Relaxed surfaces of Al2InAs3 (Cmc21)

Miller indices refer to the conventional cell with roughly a = 12.3 Å, b = 7.1 Å, c = 6.7 Å. A slab's termination, or an adsorbate's site, needn't be the most stable one. Unless it was free, the lattice is the bulk crystal's, which may come from another functional.

A (110) slab with O added as an adsorbate (8 Al, 12 As, 4 In and 1 O atoms), relaxed in r2SCAN+rVV10 with the first 16 atoms held:
25
Lattice="6.7217 0 0 0 7.079 0 0 0 24.5663" pbc="T T F"
As 0.907 6.737 5.736
As 4.039 4.049 5.779
In 6.5 4.512 6.417
Al 3.13 6.17 6.438
As 4.328 0.67 7.839
Al 0.092 0.579 7.854
Al 3.428 2.972 7.892
As 0.958 2.869 8.098
As 0.79 6.417 9.874
As 4.319 3.991 9.964
In 3.432 6.484 10.009
Al 0.065 4.076 10.054
Al 3.426 3.003 12.012
In 0.071 0.595 12.058
As 0.958 3.088 12.102
As 4.151 0.662 12.193
As 4.21 4.235 13.993
Al 6.66 4.155 14.062
As 0.982 6.438 14.277
Al 3.464 6.559 14.253
O 0.135 2.83 15.231
Al 6.645 1.062 15.703
In 3.348 2.573 15.888
As 4.449 0.313 16.363
As 0.998 2.831 17.01

A (110) slab with O added as an adsorbate (8 Al, 12 As, 4 In and 1 O atoms), relaxed in r2SCAN+rVV10 with the first 16 atoms held:
25
Lattice="6.7217 0 0 0 7.079 0 0 0 24.5663" pbc="T T F"
As 0.907 6.737 5.736
As 4.039 4.049 5.779
In 6.5 4.512 6.417
Al 3.13 6.17 6.438
As 4.328 0.67 7.839
Al 0.092 0.579 7.854
Al 3.428 2.972 7.892
As 0.958 2.869 8.098
As 0.79 6.417 9.874
As 4.319 3.991 9.964
In 3.432 6.484 10.009
Al 0.065 4.076 10.054
Al 3.426 3.003 12.012
In 0.071 0.595 12.058
As 0.958 3.088 12.102
As 4.151 0.662 12.193
As 4.263 4.146 14.018
As 1.053 6.258 14.068
Al 6.714 4.033 14.186
Al 3.532 6.476 14.203
O 0.651 7.055 15.612
In 2.88 2.607 15.724
Al 6.239 1.174 16.034
As 4.003 0.391 16.398
As 0.506 3.332 16.448

A (110) slab (8 Al, 12 As and 4 In atoms), relaxed in r2SCAN+rVV10 with the first 16 atoms held:
24
Lattice="6.7217 0 0 0 7.079 0 0 0 24.5663" pbc="T T F"
As 0.907 6.737 5.736
As 4.039 4.049 5.779
In 6.5 4.512 6.417
Al 3.13 6.17 6.438
As 4.328 0.67 7.839
Al 0.092 0.579 7.854
Al 3.428 2.972 7.892
As 0.958 2.869 8.098
As 0.79 6.417 9.874
As 4.319 3.991 9.964
In 3.432 6.484 10.009
Al 0.065 4.076 10.054
Al 3.426 3.003 12.012
In 0.071 0.595 12.058
As 0.958 3.088 12.102
As 4.151 0.662 12.193
As 4.322 4.213 13.964
Al 0.069 4.109 14.176
As 0.965 6.412 14.228
Al 3.452 6.501 14.215
Al 6.484 0.913 15.624
In 3.142 2.574 15.646
As 4.263 0.347 16.331
As 0.679 3.029 16.291

A (110) slab with S added as an adsorbate (8 Al, 12 As, 4 In and 1 S atoms), relaxed in r2SCAN+rVV10 with the first 16 atoms held:
25
Lattice="6.7217 0 0 0 7.079 0 0 0 24.5663" pbc="T T F"
As 0.907 6.737 5.736
As 4.039 4.049 5.779
In 6.5 4.512 6.417
Al 3.13 6.17 6.438
As 4.328 0.67 7.839
Al 0.092 0.579 7.854
Al 3.428 2.972 7.892
As 0.958 2.869 8.098
As 0.79 6.417 9.874
As 4.319 3.991 9.964
In 3.432 6.484 10.009
Al 0.065 4.076 10.054
Al 3.426 3.003 12.012
In 0.071 0.595 12.058
As 0.958 3.088 12.102
As 4.151 0.662 12.193
As 4.363 4.234 13.947
As 0.925 6.327 14.142
Al 3.39 6.484 14.146
Al 0.098 4.003 14.224
In 3.149 2.807 15.73
Al 0.948 0.592 16.151
As 4.142 0.436 16.294
As 0.648 2.982 16.379
S 2.398 6.743 17.559

A (110) slab with S added as an adsorbate (8 Al, 12 As, 4 In and 1 S atoms), relaxed in r2SCAN+rVV10 with the first 16 atoms held:
25
Lattice="6.7217 0 0 0 7.079 0 0 0 24.5663" pbc="T T F"
As 0.907 6.737 5.736
As 4.039 4.049 5.779
In 6.5 4.512 6.417
Al 3.13 6.17 6.438
As 4.328 0.67 7.839
Al 0.092 0.579 7.854
Al 3.428 2.972 7.892
As 0.958 2.869 8.098
As 0.79 6.417 9.874
As 4.319 3.991 9.964
In 3.432 6.484 10.009
Al 0.065 4.076 10.054
Al 3.426 3.003 12.012
In 0.071 0.595 12.058
As 0.958 3.088 12.102
As 4.151 0.662 12.193
As 4.302 4.26 13.924
Al 0.043 4.147 14.11
As 0.986 6.417 14.227
Al 3.47 6.558 14.242
Al 6.452 0.719 15.743
In 3.939 2.893 16.148
As 0.732 2.924 16.164
As 4.2 0.303 16.428
S 5.868 3.891 17.461

A (110) slab (8 Al, 12 As and 4 In atoms), relaxed in r2SCAN+rVV10 with the first 16 atoms held:
24
Lattice="6.7217 0 0 0 7.079 0 0 0 24.5663" pbc="T T F"
As 0.907 6.737 5.736
As 4.039 4.049 5.779
In 6.5 4.512 6.417
Al 3.13 6.17 6.438
As 4.328 0.67 7.839
Al 0.092 0.579 7.854
Al 3.428 2.972 7.892
As 0.958 2.869 8.098
As 0.79 6.417 9.874
As 4.319 3.991 9.964
In 3.432 6.484 10.009
Al 0.065 4.076 10.054
Al 3.426 3.003 12.012
In 0.071 0.595 12.058
As 0.958 3.088 12.102
As 4.151 0.662 12.193
As 4.394 4.266 13.917
As 0.922 6.308 14.124
Al 0.107 3.999 14.221
Al 3.397 6.507 14.174
In 3.267 2.856 15.738
Al 1.354 0.72 15.961
As 3.725 0.379 16.429
As 0.721 3.02 16.365
